Relaxed structures from a DFT study of the aqueous equilibrium [Hf(C6H4O2)(OH)2(H2O)2] ⇌ [Hf(C6H4O2)(OH)3(H2O)]⁻ + H⁺; ligand, in any protonation state: catecholate

They can include metastable forms and fragments. Learned potentials proposed many of the starting structures.

A dissolved species (6 C, 10 H, 1 Hf and 6 O atoms, singlet), relaxed in B3LYP-D4 in a continuum of water:
23
pbc="F F F"
Hf 0.822 -0.08 1.608
O 0.149 -1.106 -0.112
C -0.15 -0.349 -1.186
C -0.641 -0.838 -2.399
C -0.911 0.055 -3.451
C -0.693 1.426 -3.289
C -0.2 1.928 -2.071
C 0.069 1.047 -1.022
O 0.536 1.417 0.191
H -0.809 -1.912 -2.516
H -1.295 -0.33 -4.399
H -0.905 2.117 -4.109
H -0.027 2.998 -1.931
O 0.739 -2.087 2.678
O -1.435 -0.266 2.076
O 2.805 -0.357 1.53
O 0.782 1.218 3.14
H 3.277 -0.824 0.827
H -1.956 -0.975 1.665
H 0.127 1.858 3.444
H -0.04 -2.36 3.191
H -1.765 -0.166 2.983
H 1.522 -2.414 3.152

A dissolved species (6 C, 14 H, 1 Hf and 8 O atoms, singlet), relaxed in B3LYP-D4 in a continuum of water:
29
pbc="F F F"
Hf 0.979 -1.688 -0.217
O -0.535 -0.498 0.525
C -0.91 0.783 0.617
C -2.048 1.262 -0.055
C -2.454 2.596 0.062
C -1.718 3.478 0.859
C -0.576 3.021 1.528
C -0.162 1.69 1.414
O 0.947 1.291 2.102
H -2.614 0.555 -0.668
H -3.345 2.941 -0.469
H -2.025 4.522 0.96
H 0.015 3.698 2.151
O 1.87 0.381 -1.008
O 2.286 -2.463 -1.575
O 2.269 -0.89 1.214
O 0.961 -3.349 0.99
O -0.748 -3.141 -0.883
O -0.063 -0.907 -2.253
H 2.153 1.007 -0.323
H 2.591 -1.994 -2.363
H 1.652 -3.462 1.656
H 2.478 -1.431 1.987
H -0.971 -0.586 -2.128
H -1.609 -2.77 -1.134
H 1.33 0.43 1.772
H -0.918 -3.796 -0.186
H 1.272 0.87 -1.596
H -0.108 -1.551 -2.977

A dissolved species (6 C, 10 H, 1 Hf and 6 O atoms, singlet), relaxed in B3LYP-D4 in a continuum of water:
23
pbc="F F F"
Hf -0.94 0.666 -1.835
O 0.843 0.915 -0.29
C 0.988 -0.115 0.623
C 1.927 -0.144 1.642
C 1.959 -1.26 2.493
C 1.057 -2.311 2.3
C 0.112 -2.267 1.265
C 0.065 -1.159 0.409
O -0.799 -1.021 -0.605
H 2.621 0.692 1.769
H 2.691 -1.301 3.302
H 1.085 -3.18 2.962
H -0.595 -3.085 1.112
O 0.243 -0.08 -3.282
O -2.701 0.33 -2.749
O -2.153 1.443 0.016
O -0.616 2.629 -2.14
H 1.435 1.669 -0.132
H 0.612 0.443 -4.008
H -3.551 0.593 -2.371
H -2.129 0.924 0.836
H -2.044 2.371 0.279
H -0.112 3.248 -1.596

A dissolved species with 12 outer waters (6 C, 34 H, 1 Hf and 18 O atoms, singlet), relaxed in B3LYP-D4 in a continuum of water:
59
pbc="F F F"
Hf 1.384 0.099 -0.25
O 0.395 -0.758 -1.935
C -0.4 0.052 -2.662
C -1.2 -0.357 -3.733
C -1.977 0.595 -4.418
C -1.956 1.938 -4.033
C -1.164 2.354 -2.949
C -0.394 1.414 -2.263
O 0.385 1.689 -1.196
H -1.208 -1.407 -4.031
H -2.602 0.275 -5.256
H -2.562 2.672 -4.57
H -1.147 3.399 -2.631
O 2.116 -1.926 0.256
O -0.352 -0.68 0.969
O 3.229 0.414 -0.953
O 1.632 1.326 1.393
H 4.063 0.056 -0.621
H -0.796 -1.525 0.652
H 0.85 1.644 1.869
H 1.574 -2.608 0.75
H -1.076 0.002 1.086
H 3.019 -1.921 0.693
O -2.259 1.153 1.182
H -2.883 0.995 1.907
H -1.898 2.071 1.333
O 0.586 4.214 -0.243
H 1.456 4.18 0.211
H 0.512 3.321 -0.666
O -1.465 -2.962 0.202
H -1.078 -3.181 -0.682
H -2.435 -2.826 0.061
O -1.296 3.627 1.621
H -0.878 3.691 2.493
H -0.587 3.888 0.973
O -0.142 -3.373 -2.155
H 0.662 -3.877 -1.963
H 0.137 -2.418 -2.136
O -4.081 -2.363 -0.294
H -4.645 -2.293 0.491
H -3.921 -1.428 -0.585
O -3.467 0.165 -1.124
H -3.006 0.59 -0.365
H -2.782 0.055 -1.805
O 0.745 -3.728 1.695
H -0.14 -3.641 1.279
H 0.684 -3.158 2.491
O 3.02 3.627 1.056
H 2.583 2.751 1.229
H 3.153 4.02 1.931
O 4.398 -1.687 1.577
H 3.971 -1.132 2.285
H 4.708 -2.487 2.027
O 0.589 -1.581 3.474
H 0.188 -1.149 2.686
H -0.058 -1.477 4.188
O 2.994 -0.121 3.295
H 2.233 -0.69 3.543
H 2.587 0.477 2.62

A dissolved species with 12 outer waters (6 C, 34 H, 1 Hf and 18 O atoms, singlet), relaxed in B3LYP-D4 in a continuum of water:
59
pbc="F F F"
Hf 0.642 1.013 -0.303
O -0.152 0.114 -2.052
C -0.343 0.903 -3.13
C -0.918 0.488 -4.332
C -1.064 1.409 -5.383
C -0.636 2.731 -5.23
C -0.056 3.155 -4.022
C 0.091 2.246 -2.974
O 0.63 2.54 -1.771
H -1.249 -0.548 -4.441
H -1.515 1.085 -6.325
H -0.751 3.443 -6.051
H 0.283 4.186 -3.89
O 0.155 -0.648 1.072
O -1.546 1.429 0.136
O 2.48 0.189 -0.484
O 1.141 2.462 1.026
H 2.604 -0.669 -0.95
H -2.179 0.722 -0.154
H 1.004 3.406 0.822
H -0.761 -0.809 1.455
H -1.728 1.565 1.108
H 0.801 -0.785 1.833
O -2.227 -1.153 2.08
H -2.214 -2.081 2.405
H -2.753 -1.134 1.248
O 3.991 -0.275 1.684
H 3.468 -0.037 0.867
H 4.44 0.542 1.948
O 0.54 4.902 -0.456
H 1.3 5.451 -0.701
H 0.582 4.12 -1.064
O -1.459 -2.235 -1.883
H -0.91 -1.418 -2.019
H -0.924 -2.785 -1.281
O -1.888 -3.727 3.034
H -2.246 -4.428 2.465
H -2.258 -3.908 3.913
O 0.929 -3.645 2.749
H -0.035 -3.676 2.929
H 1.194 -2.729 2.963
O 2.686 -2.356 -1.644
H 2.008 -2.768 -1.054
H 3.52 -2.794 -1.416
O -1.98 1.522 2.803
H -1.073 1.604 3.178
H -2.149 0.557 2.785
O 1.77 -0.872 3.132
H 2.642 -0.667 2.703
H 1.456 -0.006 3.483
O -3.165 -0.701 -0.446
H -2.637 -1.333 -1.004
H -4.048 -0.652 -0.842
O 0.708 1.664 3.554
H 0.94 2.038 2.657
H 1.024 2.308 4.204
O 0.611 -3.159 -0.024
H 0.433 -2.229 0.235
H 0.788 -3.569 0.853

A dissolved species with 12 outer waters (6 C, 36 H, 1 Hf and 19 O atoms, singlet), relaxed in B3LYP-D4 in a continuum of water:
62
pbc="F F F"
Hf 0.95 -0.244 -0.46
O 1.577 1.443 0.708
C 2.074 1.225 1.942
C 2.54 2.216 2.807
C 3.037 1.85 4.07
C 3.068 0.507 4.457
C 2.601 -0.495 3.588
C 2.106 -0.134 2.334
O 1.615 -0.997 1.422
H 2.513 3.263 2.495
H 3.401 2.624 4.75
H 3.457 0.228 5.44
H 2.62 -1.548 3.878
O 2.977 -0.959 -1.148
O 0.324 -1.021 -2.56
O -1.021 -0.016 0.006
O 1.168 1.329 -1.842
O 0.396 -2.549 -0.336
H 3.221 -0.613 -2.045
H 3.112 -1.945 -1.136
H -0.334 -1.756 -2.608
H -0.014 -0.324 -3.165
H -1.403 -0.374 0.837
H 1.475 2.154 -1.442
H 0.065 -2.753 0.579
H -0.322 -2.841 -0.944
O -3.052 1.852 -2.614
H -2.769 2.185 -1.733
H -2.207 1.725 -3.102
O 3.155 0.419 -3.47
H 3.886 1.054 -3.515
H 2.427 0.889 -2.985
O -2.453 -0.891 2.268
H -3.247 -1.143 1.739
H -2.596 0.056 2.508
O -0.304 -2.697 2.283
H -1.084 -2.102 2.346
H 0.457 -2.073 2.212
O 2.911 -3.623 -0.862
H 2.93 -4.16 -1.67
H 1.957 -3.466 -0.679
O -2.785 1.843 2.642
H -2.618 2.143 1.714
H -3.7 2.102 2.83
O -3.072 -0.754 -1.552
H -3.251 0.067 -2.064
H -2.284 -0.494 -0.998
O -4.6 -1.449 0.607
H -4.83 -2.386 0.521
H -4.14 -1.216 -0.239
O -2.117 2.436 0.011
H -1.344 3.042 0.101
H -1.693 1.536 -0.025
O -1.576 -2.899 -2.215
H -1.887 -3.567 -2.843
H -2.292 -2.221 -2.114
O -0.583 1.293 -3.788
H 0.1 1.521 -3.093
H -0.24 1.633 -4.628
O 0.252 3.804 0.474
H 0.659 4.297 -0.253
H 0.788 2.972 0.553

A dissolved species with 12 outer waters (6 C, 36 H, 1 Hf and 19 O atoms, singlet), relaxed in B3LYP-D4 in a continuum of water:
62
pbc="F F F"
Hf -0.576 -0.023 0.515
O 0.35 1.753 1.326
C 0.877 1.703 2.566
C 1.506 2.771 3.21
C 2.01 2.591 4.509
C 1.88 1.357 5.154
C 1.244 0.282 4.51
C 0.741 0.457 3.219
O 0.113 -0.493 2.499
H 1.601 3.731 2.696
H 2.504 3.424 5.015
H 2.274 1.223 6.165
H 1.133 -0.686 5.006
O 1.417 -0.786 -0.12
O -1.306 -1.058 -1.411
O -2.508 0.388 1.118
O -0.679 1.384 -1.032
O -1.087 -2.228 0.957
H 1.626 -0.918 -1.084
H 1.796 -1.596 0.332
H -1.444 -2.024 -1.542
H -1.919 -0.551 -1.99
H -2.852 -0.056 1.906
H -0.406 2.29 -0.823
H -0.589 -2.686 1.673
H -1.204 -2.89 0.234
O 0.645 0.956 -3.33
H 0.134 1.077 -2.481
H -0.036 0.999 -4.04
O -1.546 1.075 -5.061
H -2.146 1.001 -4.283
H -1.687 0.259 -5.565
O 2.516 2.796 -2.504
H 2.677 3.499 -3.151
H 1.867 2.191 -2.937
O 1.044 3.843 -0.321
H 1.593 3.465 -1.042
H 0.917 3.112 0.328
O -4.596 0.913 -0.53
H -5.19 0.149 -0.496
H -3.856 0.694 0.1
O 1.423 -3.847 -1.741
H 1.834 -4.526 -2.298
H 1.602 -2.988 -2.189
O -2.781 0.925 -2.613
H -3.566 0.935 -2.016
H -2.05 1.295 -2.05
O 2.374 -3.082 0.812
H 1.778 -3.304 1.559
H 2.034 -3.56 0.026
O -1.228 -3.735 -1.275
H -0.288 -3.934 -1.524
H -1.776 -4.479 -1.565
O 1.944 -1.286 -2.714
H 2.873 -1.139 -2.949
H 1.446 -0.499 -3.075
O 0.583 -3.048 2.947
H 0.297 -3.417 3.795
H 0.48 -2.058 3.008
O -2.14 3.145 1.597
H -2.495 2.24 1.464
H -1.183 2.971 1.5

A dissolved species (6 C, 9 H, 1 Hf and 6 O atoms, charge -1, singlet), relaxed in B3LYP-D4 in a continuum of water:
22
pbc="F F F"
Hf -1.499 1.168 -0.861
O -1.177 -0.18 0.76
C -0.041 -0.899 0.755
C 0.331 -1.806 1.751
C 1.548 -2.505 1.646
C 2.387 -2.294 0.549
C 2.022 -1.384 -0.459
C 0.814 -0.686 -0.366
O 0.37 0.201 -1.273
H -0.333 -1.963 2.606
H 1.833 -3.213 2.429
H 3.334 -2.836 0.47
H 2.673 -1.212 -1.321
O -1.142 2.374 -2.47
O -2.83 -0.013 -1.845
O 0.011 2.556 0.363
O -2.852 2.28 0.195
H -2.676 2.766 1.011
H -0.318 2.454 -2.967
H 0.933 2.487 0.066
H -3.199 -0.801 -1.424
H -0.187 3.506 0.383

A dissolved species (6 C, 11 H, 1 Hf and 7 O atoms, charge -1, singlet), relaxed in B3LYP-D4 in a continuum of water:
25
pbc="F F F"
Hf 0.112 2.165 -0.849
O 0.819 0.233 -0.521
C 0.658 -0.983 0.001
C 1.265 -2.106 -0.593
C 1.094 -3.393 -0.072
C 0.305 -3.586 1.066
C -0.298 -2.481 1.68
C -0.127 -1.191 1.17
O -0.771 -0.153 1.79
H 1.872 -1.943 -1.487
H 1.576 -4.243 -0.562
H 0.16 -4.586 1.481
H -0.915 -2.606 2.573
O -0.326 1.704 -2.817
O -1.006 3.882 -0.897
O 1.899 3.06 -1.211
O -2.019 1.136 -0.388
O 0.174 2.202 1.284
H -0.32 0.747 1.642
H -0.142 0.829 -3.184
H -1.937 3.939 -0.643
H 2.474 3.358 -0.493
H -1.908 0.553 0.393
H -2.332 0.562 -1.105
H -0.309 2.903 1.744

A dissolved species (6 C, 11 H, 1 Hf and 7 O atoms, charge -1, singlet), relaxed in B3LYP-D4 in a continuum of water:
25
pbc="F F F"
Hf 0.233 -0.514 1.359
O 0.349 1.071 -0.115
C -0.071 0.8 -1.358
C -0.035 1.693 -2.433
C -0.505 1.286 -3.695
C -1.009 -0.004 -3.879
C -1.049 -0.91 -2.802
C -0.582 -0.514 -1.546
O -0.573 -1.295 -0.451
H 0.362 2.7 -2.28
H -0.474 1.988 -4.533
H -1.374 -0.317 -4.861
H -1.442 -1.922 -2.934
O -0.476 -2.375 1.984
O -1.384 0.517 2.178
O 0.851 -0.845 3.665
O 2.169 -1.155 1.004
O 1.451 1.383 2.224
H -0.932 -2.893 1.308
H -1.804 0.175 2.979
H 0.376 -1.648 3.938
H 0.579 -0.155 4.291
H 2.948 -0.894 1.511
H 1.018 1.829 2.97
H 1.372 2 1.474

A dissolved species (6 C, 9 H, 1 Hf and 6 O atoms, charge -1, singlet), relaxed in B3LYP-D4 in a continuum of water:
22
pbc="F F F"
Hf 0.478 -0.264 -2.058
O 0.407 1.211 -0.519
C -0.228 0.887 0.621
C -0.331 1.721 1.738
C -1.02 1.281 2.883
C -1.603 0.011 2.908
C -1.505 -0.836 1.789
C -0.824 -0.409 0.646
O -0.676 -1.138 -0.474
H 0.129 2.713 1.708
H -1.096 1.938 3.753
H -2.137 -0.331 3.799
H -1.959 -1.832 1.8
O -0.955 0.612 -3.205
O 0.381 -2.072 -3.002
O 2.212 -1.21 -0.72
O 2.098 0.583 -2.974
H -1.291 1.493 -2.992
H -0.006 -2.888 -2.661
H 1.928 -1.458 0.176
H 3.005 -0.664 -0.597
H 2.994 0.651 -2.62

A dissolved species (6 C, 11 H, 1 Hf and 7 O atoms, charge -1, singlet), relaxed in B3LYP-D4 in a continuum of water:
25
pbc="F F F"
Hf 0.819 -1.044 1.826
O 0.529 -0.965 -0.233
C 0.026 -0.203 -1.211
C 0.853 0.33 -2.215
C 0.334 1.116 -3.25
C -1.037 1.385 -3.295
C -1.877 0.867 -2.301
C -1.366 0.081 -1.262
O -2.233 -0.406 -0.331
H 1.923 0.108 -2.166
H 1.003 1.515 -4.017
H -1.459 1.997 -4.097
H -2.952 1.069 -2.318
O 0.787 -0.668 3.846
O 2.623 -0.056 1.554
O -1.251 -1.493 1.847
O -0.041 1.203 1.694
O 1.477 -2.959 1.942
H 0.427 1.759 1.049
H 0.466 0.152 4.242
H -1.787 -1.306 2.629
H 2.412 -3.196 1.87
H 3.087 0.324 2.312
H -1.788 -0.837 0.465
H -0.972 1.226 1.419

A dissolved species (6 C, 7 H, 1 Hf and 5 O atoms, charge -1, singlet), relaxed in B3LYP-D4 in a continuum of water:
19
pbc="F F F"
Hf -1.178 -1.273 -1.511
O 0.535 -1.302 -0.245
C 0.804 -0.211 0.498
C 1.889 -0.074 1.367
C 2.055 1.124 2.087
C 1.141 2.171 1.938
C 0.045 2.04 1.065
C -0.127 0.855 0.347
O -1.136 0.613 -0.516
H 2.598 -0.899 1.477
H 2.905 1.23 2.766
H 1.275 3.099 2.5
H -0.675 2.854 0.942
O -1.833 -3.064 -0.832
O -2.956 -0.671 -2.265
O -0.075 -1.478 -3.189
H -1.34 -3.601 -0.196
H -3.447 0.155 -2.167
H -0.477 -1.567 -4.065

A dissolved species (6 C, 11 H, 1 Hf and 7 O atoms, charge -1, singlet), relaxed in B3LYP-D4 in a continuum of water:
25
pbc="F F F"
Hf -0.759 1.119 -0.64
O -0.609 -0.925 0.057
C 0.541 -1.311 0.626
C 0.809 -2.596 1.106
C 2.059 -2.879 1.687
C 3.032 -1.881 1.786
C 2.771 -0.584 1.306
C 1.532 -0.296 0.727
O 1.176 0.904 0.235
H 0.041 -3.371 1.024
H 2.265 -3.885 2.061
H 4.003 -2.103 2.238
H 3.526 0.204 1.378
O -1.833 1.568 1.085
O 0.036 3.024 -0.91
O -0.3 0.564 -2.59
O -2.754 -0.125 -1.191
O -2.439 2.515 -1.657
H -2.405 2.347 1.122
H 0.92 3.162 -0.543
H -0.723 -0.193 -3.015
H -2.56 -0.985 -0.777
H -3.551 0.202 -0.742
H -1.983 3.344 -1.879
H -2.795 2.181 -2.496

A dissolved species with 12 outer waters (6 C, 33 H, 1 Hf and 18 O atoms, charge -1, singlet), relaxed in B3LYP-D4 in a continuum of water:
58
pbc="F F F"
Hf -0.055 -0.084 0.545
O 0.448 -1.175 2.309
C 1.462 -2.057 2.241
C 1.882 -2.867 3.301
C 2.95 -3.761 3.113
C 3.595 -3.844 1.877
C 3.182 -3.031 0.807
C 2.12 -2.145 0.986
O 1.65 -1.314 0.025
H 1.372 -2.794 4.265
H 3.274 -4.393 3.944
H 4.426 -4.54 1.736
H 3.679 -3.083 -0.166
O 0.174 0.879 -1.263
O -1.51 -1.36 -0.047
O 1.524 1.435 1.293
O -1.392 1.214 1.448
H -1.093 2.057 1.818
H 0.951 0.844 -1.857
H 2.32 1.367 0.711
H -2.471 -1.194 0.054
H 1.226 2.385 1.269
O -4.274 -0.688 0.301
H -4.123 -0.506 1.256
H -4.098 0.184 -0.114
O -0.66 3.444 -1.245
H -0.32 2.504 -1.243
H -1.596 3.342 -0.998
O 0.513 3.922 1.194
H 1.137 4.663 1.165
H 0.097 3.89 0.296
O -1.262 -2.027 -2.694
H -1.356 -1.859 -1.72
H -1.542 -1.174 -3.081
O -3.378 0.055 2.842
H -2.65 0.56 2.382
H -3.854 0.705 3.379
O 3.52 0.63 -0.456
H 2.955 -0.169 -0.331
H 3.313 0.882 -1.376
O 1.546 -2.018 -2.616
H 1.643 -1.845 -1.647
H 0.568 -2.046 -2.741
O 2.327 0.558 -3.058
H 2.184 0.88 -3.961
H 2.079 -0.403 -3.065
O -3.246 1.81 -0.602
H -2.576 1.631 0.098
H -2.851 1.452 -1.428
O -1.952 0.761 -2.91
H -1.147 0.758 -2.323
H -1.816 1.555 -3.469
O -1.629 -1.839 3.985
H -0.854 -1.622 3.414
H -2.318 -1.212 3.677
O -1.201 3.287 -4.01
H -1.911 3.907 -4.236
H -0.98 3.487 -3.072

A dissolved species with 12 outer waters (6 C, 33 H, 1 Hf and 18 O atoms, charge -1, singlet), relaxed in B3LYP-D4 in a continuum of water:
58
pbc="F F F"
Hf -0.298 -0.669 -0.291
O 0.443 -1.799 1.38
C 1.463 -2.651 1.142
C 2.075 -3.444 2.114
C 3.14 -4.289 1.755
C 3.585 -4.339 0.431
C 2.972 -3.545 -0.554
C 1.915 -2.702 -0.204
O 1.258 -1.901 -1.069
H 1.718 -3.399 3.146
H 3.618 -4.908 2.518
H 4.413 -4.996 0.155
H 3.311 -3.578 -1.593
O -0.634 0.16 -2.181
O -1.96 -1.84 -0.603
O 1.361 0.816 0.025
O -1.322 0.537 1.023
H -0.917 1.089 1.718
H -1.582 0.282 -2.358
H 1.988 1 -0.733
H -2.337 -2.359 0.121
H 1.147 1.71 0.422
O 0.775 3.197 1.061
H 0.296 2.909 1.87
H 0.09 3.529 0.435
O -1.01 3.93 -0.933
H -1.375 4.825 -0.998
H -1.792 3.323 -0.839
O -2.957 1.704 4.195
H -3.256 1.018 3.547
H -3.504 2.482 4.008
O 0.28 -0.595 -4.62
H -0.083 -0.321 -3.735
H 0.272 0.214 -5.153
O -0.342 2.028 3.305
H 0.095 1.168 3.524
H -1.256 1.967 3.67
O 2.667 -1.051 -3.242
H 1.932 -0.903 -3.878
H 2.198 -1.422 -2.451
O -3.753 -0.207 -1.835
H -3.161 -0.877 -1.4
H -3.87 -0.513 -2.746
O 0.445 2.551 -2.922
H 0.026 3.169 -2.286
H 0.039 1.678 -2.681
O -3.51 -0.259 2.343
H -4.271 -0.062 1.778
H -2.712 -0.023 1.792
O -2.972 2.13 -0.438
H -2.385 1.583 0.146
H -3.291 1.474 -1.093
O 2.861 1.449 -2.096
H 2.096 1.945 -2.473
H 2.861 0.583 -2.575
O 0.795 -0.441 3.696
H 1.757 -0.414 3.811
H 0.655 -0.944 2.849
